Relaxed structures from a DFT study of S substituting for Al at the Σ5 (310)[001] symmetric tilt grain boundary in CsCl-type NiAl

They can include metastable forms and reference structures, such as a clean host or a free molecule. Learned potentials proposed many of the starting structures, and made any amorphous part.

A slab (83 Al, 84 Ni and 1 S atoms), relaxed in r2SCAN with the first 24 atoms held:
168
Lattice="8.5913 0 0 0 9.056 0 0 0 38.56" pbc="T T F"
Al 1.433 8.987 15.665
Al 4.297 8.987 15.665
Al 7.16 8.987 15.665
Al 1.433 2.622 16.239
Al 4.297 2.622 16.239
Al 7.16 2.622 16.239
Ni 0.001 7.125 16.329
Ni 2.865 7.125 16.329
Ni 5.728 7.125 16.329
Ni 0.001 0.925 17.533
Ni 2.865 0.925 17.533
Ni 5.728 0.925 17.533
Al 1.433 5.325 17.505
Al 4.297 5.325 17.505
Al 7.16 5.325 17.505
Ni 0.001 7.131 18.692
Ni 2.865 7.131 18.692
Ni 5.728 7.131 18.692
Al 1.433 2.632 18.786
Al 4.297 2.632 18.786
Al 7.16 2.632 18.786
Al 1.433 8.985 19.389
Al 4.297 8.985 19.389
Al 7.16 8.985 19.389
Al 1.434 8.825 6.5
Al 4.298 8.825 6.5
Al 7.162 8.825 6.5
Ni 0.001 4.575 6.643
Ni 2.865 4.575 6.643
Ni 5.729 4.575 6.643
Al 1.434 2.725 7.248
Al 4.298 2.725 7.248
Al 7.161 2.725 7.248
Ni 0.002 7.136 7.399
Ni 2.866 7.136 7.399
Ni 5.73 7.136 7.399
Ni 0.002 0.877 8.125
Ni 2.866 0.877 8.125
Ni 5.73 0.877 8.125
Al 1.434 5.374 8.338
Al 4.298 5.374 8.339
Al 7.161 5.374 8.339
Ni 0.002 3.506 9.208
Ni 2.866 3.506 9.208
Ni 5.73 3.506 9.209
Al 1.434 8.079 9.167
Al 4.298 8.079 9.167
Al 7.162 8.079 9.167
Al 1.434 1.692 10.019
Al 4.298 1.692 10.019
Al 7.162 1.692 10.019
Ni 0.002 6.284 10.15
Ni 2.865 6.283 10.15
Ni 5.729 6.283 10.15
Al 1.434 4.436 10.986
Al 4.298 4.437 10.986
Al 7.162 4.437 10.986
Ni 0.002 8.957 10.995
Ni 2.866 8.957 10.995
Ni 5.73 8.957 10.995
Ni 0.002 2.599 11.844
Ni 2.866 2.599 11.845
Ni 5.73 2.599 11.844
Al 1.434 7.179 11.937
Al 4.297 7.179 11.936
Al 7.161 7.179 11.936
Al 1.433 0.805 12.777
Al 4.297 0.805 12.777
Al 7.161 0.805 12.777
Ni 0.002 5.354 12.795
Ni 2.865 5.354 12.795
Ni 5.729 5.354 12.795
Al 1.434 3.539 13.663
Al 4.298 3.539 13.663
Al 7.161 3.539 13.663
Ni 0.002 8.096 13.778
Ni 2.866 8.096 13.777
Ni 5.729 8.096 13.777
Ni 0.001 1.693 14.533
Ni 2.865 1.693 14.533
Ni 5.729 1.693 14.531
Al 1.433 6.258 14.605
Al 4.297 6.258 14.604
Al 7.161 6.258 14.605
Ni 0.001 4.486 15.504
Ni 2.865 4.486 15.504
Ni 5.729 4.486 15.504
Ni 0.002 4.506 19.498
Ni 2.865 4.506 19.498
Ni 5.729 4.507 19.5
Al 1.433 6.269 20.428
Al 4.297 6.269 20.428
Al 7.161 6.269 20.427
Ni 0 1.699 20.486
Ni 2.865 1.699 20.486
Ni 5.729 1.698 20.485
Al 1.433 3.562 21.346
Al 4.297 3.562 21.345
Al 7.162 3.562 21.345
Ni 0 8.091 21.278
Ni 2.866 8.091 21.278
Ni 5.729 8.09 21.275
Ni 0.001 5.368 22.236
Ni 2.867 5.368 22.237
Ni 5.729 5.366 22.233
Al 1.433 0.818 22.251
Al 4.3 0.815 22.253
Al 7.158 0.815 22.253
Ni 5.73 2.645 23.146
Al 1.434 7.177 23.127
Al 4.301 7.177 23.131
Al 7.159 7.177 23.131
Ni -0.001 2.647 23.152
Ni 2.868 2.647 23.152
Ni 0.001 8.973 24.042
Ni 2.867 8.973 24.042
Al 1.434 4.461 24.053
Al 4.298 4.462 24.054
Al 7.162 4.462 24.054
Ni 5.73 8.976 24.063
Al 1.435 1.745 24.944
Al 4.3 1.743 24.946
Al 7.161 1.743 24.946
Ni 0.004 6.268 24.962
Ni 2.865 6.269 24.961
Ni 5.73 6.266 24.966
Al 1.435 8.077 25.849
Ni 0.007 3.549 25.865
Ni 2.863 3.549 25.865
Ni 5.73 3.554 25.858
Al 4.298 8.074 25.863
Al 7.163 8.074 25.863
Ni 0.016 0.861 26.732
Ni 2.854 0.861 26.732
Ni 5.731 0.857 26.751
Al 1.435 5.344 26.79
Al 4.294 5.355 26.786
Al 7.166 5.354 26.785
Al 1.435 2.677 27.735
Al 4.285 2.656 27.67
Al 7.176 2.656 27.67
Ni 5.731 7.145 27.68
Ni 0.021 7.154 27.66
Ni 2.849 7.154 27.66
Al 1.435 9.019 28.512
Al 4.27 8.991 28.517
Al 7.192 8.991 28.517
Ni 2.885 4.465 28.607
Ni 5.73 4.468 28.638
Ni 8.576 4.464 28.608
Ni 5.73 1.708 29.376
Ni 0.015 1.734 29.501
Ni 2.856 1.734 29.501
Al 1.435 6.214 29.573
Al 4.262 6.275 29.553
Al 7.199 6.276 29.554
Ni 0.069 8.118 30.224
Ni 2.801 8.118 30.224
Ni 5.73 8.066 30.176
Al 4.28 3.537 30.371
Al 7.18 3.536 30.371
Al 4.34 0.584 31.247
Al 7.122 0.584 31.247
Al 1.435 0.77 31.334
Ni 5.73 2.427 31.898
Ni 3.261 2.388 32.133
Ni 8.198 2.388 32.135
S 1.434 2.117 33.21

A slab (83 Al, 84 Ni and 1 S atoms, net moment 2 μB), relaxed in r2SCAN with the first 24 atoms held:
168
Lattice="8.5913 0 0 0 9.056 0 0 0 38.56" pbc="T T F"
Al 1.433 8.987 15.665
Al 4.297 8.987 15.665
Al 7.16 8.987 15.665
Al 1.433 2.622 16.239
Al 4.297 2.622 16.239
Al 7.16 2.622 16.239
Ni 0.001 7.125 16.329
Ni 2.865 7.125 16.329
Ni 5.728 7.125 16.329
Ni 0.001 0.925 17.533
Ni 2.865 0.925 17.533
Ni 5.728 0.925 17.533
Al 1.433 5.325 17.505
Al 4.297 5.325 17.505
Al 7.16 5.325 17.505
Ni 0.001 7.131 18.692
Ni 2.865 7.131 18.692
Ni 5.728 7.131 18.692
Al 1.433 2.632 18.786
Al 4.297 2.632 18.786
Al 7.16 2.632 18.786
Al 1.433 8.985 19.389
Al 4.297 8.985 19.389
Al 7.16 8.985 19.389
S 0.451 8.846 5.97
Al 6.907 8.823 6.447
Ni 0.018 4.52 6.634
Ni 2.864 4.558 6.632
Ni 5.693 4.565 6.645
Al 4.223 8.862 6.559
Al 4.275 2.7 7.245
Al 1.474 2.715 7.271
Al 7.135 2.731 7.279
Ni 5.636 7.12 7.425
Ni 0.078 7.196 7.427
Ni 2.887 7.129 7.469
Ni 0.084 0.83 8.019
Ni 2.902 0.88 8.231
Ni 5.72 0.9 8.168
Al 1.431 5.368 8.325
Al 4.27 5.354 8.347
Al 7.17 5.405 8.288
Al 7.139 8.086 9.134
Ni -0.001 3.507 9.181
Ni 2.865 3.506 9.238
Ni 5.728 3.518 9.212
Al 1.47 8.103 9.161
Al 4.29 8.08 9.206
Al 1.415 1.696 10.011
Al 4.305 1.71 10.048
Al 7.187 1.693 9.992
Ni 5.723 6.278 10.136
Ni 8.589 6.323 10.097
Ni 2.859 6.27 10.164
Al 1.417 4.443 10.979
Al 4.3 4.438 11.001
Al 7.171 4.45 10.966
Ni 2.865 8.975 11.002
Ni 5.746 8.969 10.994
Ni 8.581 8.956 10.965
Ni 5.748 2.606 11.843
Ni 8.587 2.603 11.839
Ni 2.853 2.606 11.854
Al 1.427 7.187 11.93
Al 4.301 7.185 11.936
Al 7.16 7.181 11.926
Al 1.421 0.806 12.772
Al 4.301 0.812 12.779
Al 7.17 0.805 12.775
Ni 0 5.365 12.781
Ni 2.858 5.358 12.792
Ni 5.735 5.357 12.791
Al 1.426 3.545 13.664
Al 4.298 3.543 13.664
Al 7.167 3.546 13.662
Ni 2.863 8.102 13.773
Ni 5.733 8.1 13.776
Ni 8.59 8.092 13.782
Ni 0.001 1.691 14.537
Ni 2.862 1.697 14.528
Ni 5.733 1.697 14.53
Al 1.431 6.26 14.602
Al 4.297 6.261 14.6
Al 7.162 6.258 14.603
Ni 0.002 4.488 15.518
Ni 2.864 4.487 15.503
Ni 5.73 4.487 15.503
Ni 0.001 4.506 19.499
Ni 2.866 4.507 19.5
Ni 5.73 4.507 19.499
Al 1.433 6.271 20.427
Al 4.297 6.27 20.428
Al 7.161 6.271 20.427
Ni 0.001 1.7 20.488
Ni 2.865 1.698 20.488
Ni 5.729 1.698 20.488
Al 1.434 3.563 21.346
Al 4.298 3.563 21.346
Al 7.161 3.563 21.346
Ni 0.002 8.091 21.276
Ni 2.865 8.09 21.275
Ni 5.729 8.09 21.274
Ni 0.002 5.371 22.235
Ni 2.866 5.371 22.235
Ni 5.73 5.371 22.235
Al 1.434 0.814 22.254
Al 4.297 0.813 22.254
Al 7.161 0.814 22.254
Ni 0.003 2.644 23.15
Ni 2.866 2.644 23.148
Ni 5.73 2.644 23.148
Al 1.434 7.18 23.131
Al 4.298 7.18 23.131
Al 7.162 7.18 23.131
Al 1.435 4.463 24.049
Al 4.298 4.463 24.049
Al 7.162 4.463 24.049
Ni 0.003 8.975 24.058
Ni 2.867 8.975 24.06
Ni 5.73 8.975 24.06
Al 1.435 1.743 24.945
Al 4.299 1.743 24.945
Al 7.162 1.743 24.945
Ni 0.003 6.265 24.962
Ni 2.867 6.265 24.962
Ni 5.731 6.265 24.961
Ni 0.003 3.556 25.85
Ni 2.867 3.556 25.851
Ni 5.731 3.556 25.852
Al 1.435 8.072 25.861
Al 4.299 8.072 25.861
Al 7.163 8.072 25.861
Ni 0.003 0.859 26.746
Ni 2.867 0.859 26.746
Ni 5.731 0.859 26.746
Al 1.435 5.347 26.796
Al 4.299 5.347 26.796
Al 7.163 5.347 26.796
Al 1.436 2.677 27.666
Al 4.3 2.677 27.666
Al 7.164 2.677 27.666
Ni 0.004 7.143 27.661
Ni 2.868 7.143 27.661
Ni 5.732 7.143 27.661
Al 1.436 8.982 28.52
Al 4.3 8.982 28.52
Al 7.163 8.982 28.52
Ni 0.004 4.466 28.676
Ni 2.868 4.466 28.676
Ni 5.732 4.466 28.676
Ni 0.004 1.724 29.398
Ni 2.868 1.724 29.398
Ni 5.731 1.724 29.398
Al 1.436 6.288 29.569
Al 4.3 6.288 29.569
Al 7.163 6.288 29.569
Ni 0.004 8.128 30.23
Ni 2.867 8.128 30.23
Ni 5.732 8.128 30.23
Al 1.436 3.506 30.442
Al 4.3 3.506 30.442
Al 7.163 3.506 30.442
Al 1.436 0.706 31.291
Al 4.3 0.706 31.291
Al 7.164 0.706 31.291
Ni 0.004 2.457 32.029
Ni 2.868 2.457 32.029
Ni 5.732 2.457 32.029

A slab (83 Al, 84 Ni and 1 S atoms, net moment 1.5 μB), relaxed in r2SCAN with the first 24 atoms held:
168
Lattice="8.5913 0 0 0 9.056 0 0 0 38.56" pbc="T T F"
Al 1.433 8.987 15.665
Al 4.297 8.987 15.665
Al 7.16 8.987 15.665
Al 1.433 2.622 16.239
Al 4.297 2.622 16.239
Al 7.16 2.622 16.239
Ni 0.001 7.125 16.329
Ni 2.865 7.125 16.329
Ni 5.728 7.125 16.329
Ni 0.001 0.925 17.533
Ni 2.865 0.925 17.533
Ni 5.728 0.925 17.533
Al 1.433 5.325 17.505
Al 4.297 5.325 17.505
Al 7.16 5.325 17.505
Ni 0.001 7.131 18.692
Ni 2.865 7.131 18.692
Ni 5.728 7.131 18.692
Al 1.433 2.632 18.786
Al 4.297 2.632 18.786
Al 7.16 2.632 18.786
Al 1.433 8.985 19.389
Al 4.297 8.985 19.389
Al 7.16 8.985 19.389
S 1.435 6.049 5.772
Al 4.328 8.841 6.49
Al 7.132 8.841 6.49
Al 1.434 8.955 6.483
Ni 0.092 4.554 6.652
Ni 2.777 4.554 6.653
Ni 5.729 4.561 6.651
Al 1.434 2.676 7.317
Al 4.309 2.722 7.277
Al 7.151 2.722 7.276
Ni 0.053 7.129 7.279
Ni 2.815 7.13 7.28
Ni 5.73 7.136 7.402
Ni 2.894 0.84 8.13
Ni 8.565 0.842 8.131
Ni 5.729 0.882 8.15
Al 4.285 5.381 8.321
Al 7.175 5.381 8.32
Al 1.434 5.361 8.438
Al 4.29 8.062 9.149
Al 7.17 8.062 9.149
Ni 2.873 3.522 9.208
Ni 5.729 3.524 9.229
Ni 8.587 3.522 9.207
Al 1.434 8.073 9.155
Al 1.434 1.683 10.017
Al 4.301 1.692 10.024
Al 7.159 1.693 10.023
Ni 5.73 6.275 10.135
Ni 2.87 6.287 10.166
Ni 8.589 6.286 10.165
Al 1.434 4.429 11.009
Al 4.3 4.441 10.993
Al 7.159 4.44 10.993
Ni 2.873 8.948 10.988
Ni 5.73 8.95 10.985
Ni 8.586 8.949 10.987
Ni 2.87 2.597 11.833
Ni 8.59 2.597 11.833
Ni 5.729 2.599 11.856
Al 1.433 7.184 11.942
Al 4.304 7.177 11.938
Al 7.155 7.177 11.939
Al 1.433 0.805 12.77
Al 4.296 0.803 12.774
Al 7.162 0.803 12.774
Ni 0.001 5.355 12.799
Ni 2.867 5.356 12.799
Ni 5.729 5.353 12.805
Al 1.434 3.534 13.664
Al 4.294 3.537 13.666
Al 7.164 3.537 13.665
Ni 0 8.096 13.776
Ni 2.867 8.095 13.776
Ni 5.729 8.097 13.776
Ni 0.003 1.689 14.535
Ni 2.863 1.689 14.535
Ni 5.729 1.69 14.531
Al 1.433 6.259 14.607
Al 4.297 6.258 14.607
Al 7.161 6.258 14.607
Ni 0.002 4.486 15.505
Ni 2.864 4.486 15.505
Ni 5.728 4.484 15.504
Ni 0.002 4.505 19.501
Ni 2.865 4.505 19.501
Ni 5.729 4.506 19.501
Al 1.433 6.269 20.427
Al 4.296 6.269 20.427
Al 7.161 6.269 20.427
Ni 0.001 1.698 20.486
Ni 2.865 1.697 20.486
Ni 5.728 1.699 20.488
Al 1.433 3.56 21.347
Al 4.296 3.561 21.346
Al 7.162 3.561 21.346
Ni 0.002 8.09 21.272
Ni 2.864 8.09 21.273
Ni 5.729 8.09 21.274
Ni 0.002 5.369 22.237
Ni 2.866 5.368 22.238
Ni 5.729 5.367 22.235
Al 1.433 0.814 22.253
Al 4.295 0.812 22.253
Al 7.162 0.812 22.252
Ni 5.729 2.638 23.143
Al 1.434 7.18 23.127
Al 4.299 7.18 23.128
Al 7.16 7.179 23.128
Ni 0.001 2.642 23.152
Ni 2.867 2.642 23.152
Al 4.299 4.457 24.049
Al 7.16 4.457 24.049
Al 1.434 4.457 24.052
Ni 0.003 8.973 24.057
Ni 2.865 8.973 24.057
Ni 5.73 8.976 24.056
Al 1.434 1.741 24.948
Al 4.296 1.739 24.948
Al 7.163 1.739 24.948
Ni 2.869 6.262 24.949
Ni 8.59 6.261 24.948
Ni 5.729 6.26 24.959
Ni 5.729 3.547 25.848
Ni 2.871 3.553 25.86
Ni 8.589 3.552 25.86
Al 1.434 8.069 25.856
Al 4.304 8.071 25.858
Al 7.157 8.07 25.858
Ni 5.731 0.866 26.746
Ni 0.006 0.853 26.753
Ni 2.862 0.853 26.753
Al 1.435 5.346 26.784
Al 4.307 5.343 26.792
Al 7.153 5.342 26.792
Ni 0 7.139 27.638
Ni 2.87 7.141 27.638
Al 1.435 2.666 27.669
Al 4.29 2.664 27.678
Al 7.17 2.664 27.678
Ni 5.731 7.133 27.672
Al 1.434 8.972 28.526
Al 4.296 8.978 28.51
Al 7.166 8.978 28.51
Ni 2.88 4.473 28.65
Ni 8.581 4.473 28.648
Ni 5.729 4.451 28.71
Ni 0.029 1.694 29.435
Ni 2.84 1.693 29.433
Ni 5.73 1.723 29.392
Al 1.435 6.304 29.541
Al 4.274 6.289 29.571
Al 7.186 6.288 29.57
Ni 2.876 8.146 30.223
Ni 5.731 8.093 30.206
Ni 8.585 8.143 30.222
Al 1.433 3.573 30.377
Al 4.273 3.479 30.455
Al 7.184 3.484 30.451
Al 4.341 0.656 31.266
Al 7.123 0.655 31.264
Ni 0.123 2.286 31.827
Ni 2.732 2.275 31.822
Ni 5.735 2.412 32.004

A slab (83 Al, 84 Ni and 1 S atoms, net moment 1.6 μB), relaxed in r2SCAN with the first 24 atoms held:
168
Lattice="8.5913 0 0 0 9.056 0 0 0 38.56" pbc="T T F"
Al 1.433 8.987 15.665
Al 4.297 8.987 15.665
Al 7.16 8.987 15.665
Al 1.433 2.622 16.239
Al 4.297 2.622 16.239
Al 7.16 2.622 16.239
Ni 0.001 7.125 16.329
Ni 2.865 7.125 16.329
Ni 5.728 7.125 16.329
Ni 0.001 0.925 17.533
Ni 2.865 0.925 17.533
Ni 5.728 0.925 17.533
Al 1.433 5.325 17.505
Al 4.297 5.325 17.505
Al 7.16 5.325 17.505
Ni 0.001 7.131 18.692
Ni 2.865 7.131 18.692
Ni 5.728 7.131 18.692
Al 1.433 2.632 18.786
Al 4.297 2.632 18.786
Al 7.16 2.632 18.786
Al 1.433 8.985 19.389
Al 4.297 8.985 19.389
Al 7.16 8.985 19.389
S 2.735 2.84 5.537
Al 4.316 8.809 6.532
Al 7.142 8.863 6.536
Al 1.438 0.004 6.624
Ni 3.001 4.708 6.56
Ni 5.667 4.519 6.71
Ni 1.458 2.563 7.288
Al 4.252 2.641 7.268
Al 7.217 2.725 7.312
Ni 5.753 7.119 7.409
Ni 2.829 7.183 7.405
Ni 0.031 7.249 7.462
Ni 5.709 0.887 8.175
Ni 8.477 0.885 8.234
Al 1.395 5.305 8.179
Al 7.231 5.37 8.225
Ni 2.984 0.767 8.313
Al 4.285 5.419 8.366
Ni 0.007 3.511 9.179
Ni 2.866 3.539 9.166
Ni 5.728 3.534 9.152
Al 4.327 8.047 9.208
Al 1.429 8.082 9.209
Al 7.149 8.08 9.196
Al 1.438 1.72 9.982
Al 4.313 1.726 10.073
Al 7.136 1.717 10.072
Ni 0.016 6.244 10.088
Ni 2.831 6.264 10.137
Ni 5.758 6.264 10.141
Al 1.435 4.432 10.966
Al 4.29 4.434 10.971
Al 7.17 4.427 10.96
Ni 0 8.984 11.006
Ni 2.867 8.967 11.001
Ni 5.729 8.952 11.039
Ni 0.019 2.608 11.853
Ni 2.853 2.612 11.862
Ni 5.723 2.621 11.868
Al 1.423 7.175 11.925
Al 4.293 7.163 11.926
Al 7.178 7.171 11.924
Al 1.435 0.807 12.779
Al 4.294 0.81 12.791
Al 7.162 0.813 12.791
Ni 0.004 5.346 12.789
Ni 5.736 5.345 12.78
Ni 2.858 5.351 12.793
Al 1.434 3.545 13.672
Al 4.293 3.546 13.67
Al 7.165 3.542 13.667
Ni 0.002 8.094 13.772
Ni 2.863 8.09 13.766
Ni 5.731 8.09 13.769
Ni 0.005 1.696 14.535
Ni 2.863 1.691 14.542
Ni 5.727 1.694 14.546
Al 1.431 6.258 14.601
Al 4.298 6.257 14.598
Al 7.162 6.258 14.599
Ni 2.866 4.49 15.511
Ni 5.731 4.489 15.505
Ni 8.59 4.487 15.515
Ni 0.002 4.506 19.5
Ni 2.865 4.506 19.501
Ni 5.729 4.507 19.498
Al 1.433 6.271 20.427
Al 4.297 6.27 20.428
Al 7.161 6.27 20.427
Ni 0.001 1.7 20.489
Ni 2.865 1.699 20.488
Ni 5.729 1.698 20.488
Al 1.433 3.563 21.346
Al 4.298 3.563 21.346
Al 7.16 3.563 21.346
Ni 0.001 8.09 21.274
Ni 2.865 8.091 21.275
Ni 5.729 8.09 21.275
Ni 0.002 5.371 22.236
Ni 2.865 5.371 22.236
Ni 5.73 5.371 22.235
Al 1.433 0.814 22.254
Al 4.297 0.814 22.254
Al 7.161 0.814 22.254
Ni 0.002 2.644 23.148
Ni 2.866 2.644 23.149
Ni 5.73 2.644 23.15
Al 1.434 7.18 23.13
Al 4.298 7.18 23.131
Al 7.161 7.18 23.13
Al 1.434 4.463 24.049
Al 4.298 4.463 24.049
Al 7.162 4.463 24.049
Ni 0.003 8.974 24.059
Ni 2.866 8.975 24.059
Ni 5.73 8.975 24.059
Al 1.435 1.742 24.945
Al 4.299 1.743 24.946
Al 7.162 1.743 24.945
Ni 0.003 6.265 24.961
Ni 2.866 6.264 24.961
Ni 5.73 6.265 24.962
Ni 0.003 3.555 25.85
Ni 2.867 3.555 25.851
Ni 5.73 3.556 25.851
Al 1.435 8.072 25.861
Al 4.299 8.072 25.861
Al 7.163 8.072 25.861
Ni 0.003 0.859 26.747
Ni 2.867 0.859 26.746
Ni 5.731 0.859 26.746
Al 1.435 5.347 26.796
Al 4.299 5.347 26.796
Al 7.163 5.347 26.796
Al 1.436 2.677 27.666
Al 4.299 2.677 27.666
Al 7.163 2.677 27.666
Ni 0.004 7.143 27.661
Ni 2.867 7.143 27.661
Ni 5.731 7.142 27.661
Al 1.436 8.982 28.52
Al 4.299 8.982 28.52
Al 7.163 8.982 28.52
Ni 0.004 4.466 28.676
Ni 2.867 4.466 28.676
Ni 5.731 4.466 28.675
Ni 0.004 1.723 29.398
Ni 2.867 1.724 29.398
Ni 5.731 1.724 29.398
Al 1.436 6.288 29.569
Al 4.299 6.288 29.569
Al 7.163 6.288 29.569
Ni 0.004 8.128 30.229
Ni 2.868 8.128 30.229
Ni 5.731 8.128 30.229
Al 1.436 3.506 30.442
Al 4.3 3.506 30.442
Al 7.163 3.506 30.442
Al 1.436 0.706 31.291
Al 4.3 0.706 31.291
Al 7.163 0.706 31.291
Ni 0.004 2.456 32.028
Ni 2.868 2.456 32.028
Ni 5.732 2.456 32.028

A slab (84 Al and 84 Ni atoms, net moment 1.6 μB), relaxed in r2SCAN with the first 24 atoms held:
168
Lattice="8.5913 0 0 0 9.056 0 0 0 38.56" pbc="T T F"
Al 1.433 8.987 15.665
Al 4.297 8.987 15.665
Al 7.16 8.987 15.665
Al 1.433 2.622 16.239
Al 4.297 2.622 16.239
Al 7.16 2.622 16.239
Ni 0.001 7.125 16.329
Ni 2.865 7.125 16.329
Ni 5.728 7.125 16.329
Ni 0.001 0.925 17.533
Ni 2.865 0.925 17.533
Ni 5.728 0.925 17.533
Al 1.433 5.325 17.505
Al 4.297 5.325 17.505
Al 7.16 5.325 17.505
Ni 0.001 7.131 18.692
Ni 2.865 7.131 18.692
Ni 5.728 7.131 18.692
Al 1.433 2.632 18.786
Al 4.297 2.632 18.786
Al 7.16 2.632 18.786
Al 1.433 8.985 19.389
Al 4.297 8.985 19.389
Al 7.16 8.985 19.389
Al 2.655 2.119 5.566
Al 7.131 8.823 6.549
Al 4.252 8.934 6.467
Ni 3.027 4.287 6.583
Al 1.421 9.05 6.559
Ni 5.693 4.497 6.68
Al 7.29 2.726 7.349
Ni 1.288 2.613 7.41
Al 4.435 2.619 7.392
Ni 5.671 7.142 7.373
Ni 0.062 7.226 7.445
Ni 2.827 7.166 7.407
Al 1.391 5.222 8.076
Al 7.207 5.395 8.218
Ni 2.941 0.843 8.332
Ni 5.761 0.818 8.25
Ni 8.485 0.809 8.273
Al 4.262 5.374 8.307
Ni 2.856 3.505 9.173
Ni 5.788 3.559 9.212
Al 7.147 8.027 9.191
Al 1.446 8.074 9.18
Al 4.296 8.053 9.168
Ni 8.561 3.569 9.271
Al 1.406 1.73 10.004
Al 4.334 1.732 10.086
Al 7.153 1.715 10.092
Ni 0.041 6.239 10.062
Ni 2.837 6.249 10.109
Ni 5.719 6.257 10.121
Al 1.445 4.442 10.978
Al 4.286 4.434 10.97
Al 7.165 4.463 11.006
Ni 5.731 8.94 11.007
Ni 0 8.958 10.987
Ni 2.865 8.984 10.969
Ni 2.853 2.615 11.846
Ni 0.011 2.619 11.878
Ni 5.733 2.628 11.882
Al 1.43 7.176 11.911
Al 4.284 7.172 11.912
Al 7.174 7.162 11.911
Al 1.433 0.806 12.772
Al 4.298 0.809 12.781
Al 7.161 0.803 12.784
Ni 0.014 5.361 12.801
Ni 2.863 5.36 12.791
Ni 5.72 5.36 12.791
Al 1.438 3.548 13.676
Al 4.29 3.546 13.671
Al 7.164 3.551 13.68
Ni 0.004 8.089 13.763
Ni 2.864 8.097 13.757
Ni 5.728 8.088 13.763
Ni 0.004 1.694 14.532
Ni 2.864 1.689 14.538
Ni 5.727 1.693 14.539
Al 1.436 6.263 14.603
Al 4.294 6.264 14.601
Al 7.16 6.263 14.6
Ni 0.001 4.493 15.52
Ni 2.866 4.49 15.514
Ni 5.728 4.493 15.51
Ni 0.003 4.506 19.499
Ni 2.865 4.506 19.501
Ni 5.728 4.506 19.499
Al 1.433 6.271 20.427
Al 4.297 6.271 20.427
Al 7.161 6.27 20.427
Ni 0 1.7 20.49
Ni 2.865 1.698 20.486
Ni 5.729 1.699 20.489
Al 1.434 3.563 21.346
Al 4.297 3.562 21.346
Al 7.161 3.563 21.346
Ni 0.001 8.091 21.274
Ni 2.865 8.091 21.276
Ni 5.729 8.091 21.275
Ni 0.002 5.371 22.236
Ni 2.865 5.371 22.235
Ni 5.729 5.371 22.235
Al 1.434 0.814 22.254
Al 4.297 0.814 22.254
Al 7.161 0.814 22.255
Ni 0.002 2.644 23.149
Ni 2.866 2.645 23.15
Ni 5.73 2.644 23.149
Al 1.434 7.181 23.131
Al 4.298 7.181 23.131
Al 7.162 7.181 23.13
Al 1.435 4.463 24.049
Al 4.298 4.463 24.049
Al 7.162 4.463 24.049
Ni 0.003 8.975 24.059
Ni 2.866 8.975 24.059
Ni 5.73 8.975 24.059
Al 1.435 1.743 24.945
Al 4.299 1.743 24.945
Al 7.162 1.742 24.946
Ni 0.003 6.265 24.961
Ni 2.866 6.265 24.962
Ni 5.731 6.265 24.962
Ni 0.003 3.556 25.85
Ni 2.867 3.556 25.851
Ni 5.731 3.556 25.851
Al 1.435 8.072 25.861
Al 4.299 8.072 25.861
Al 7.162 8.072 25.861
Ni 0.003 0.859 26.747
Ni 2.867 0.859 26.746
Ni 5.731 0.859 26.747
Al 1.435 5.347 26.796
Al 4.299 5.347 26.796
Al 7.163 5.347 26.796
Al 1.435 2.677 27.666
Al 4.3 2.677 27.667
Al 7.163 2.677 27.666
Ni 0.004 7.143 27.661
Ni 2.868 7.143 27.661
Ni 5.731 7.143 27.661
Al 1.436 8.982 28.52
Al 4.299 8.982 28.52
Al 7.163 8.982 28.52
Ni 0.004 4.467 28.677
Ni 2.868 4.466 28.676
Ni 5.731 4.467 28.676
Ni 0.004 1.724 29.398
Ni 2.867 1.724 29.398
Ni 5.731 1.724 29.398
Al 1.436 6.288 29.569
Al 4.299 6.288 29.569
Al 7.163 6.288 29.569
Ni 0.004 8.128 30.23
Ni 2.867 8.128 30.23
Ni 5.731 8.128 30.23
Al 1.436 3.506 30.442
Al 4.3 3.506 30.442
Al 7.163 3.506 30.442
Al 1.436 0.706 31.291
Al 4.3 0.707 31.291
Al 7.164 0.706 31.292
Ni 0.004 2.457 32.029
Ni 2.868 2.457 32.029
Ni 5.732 2.457 32.029
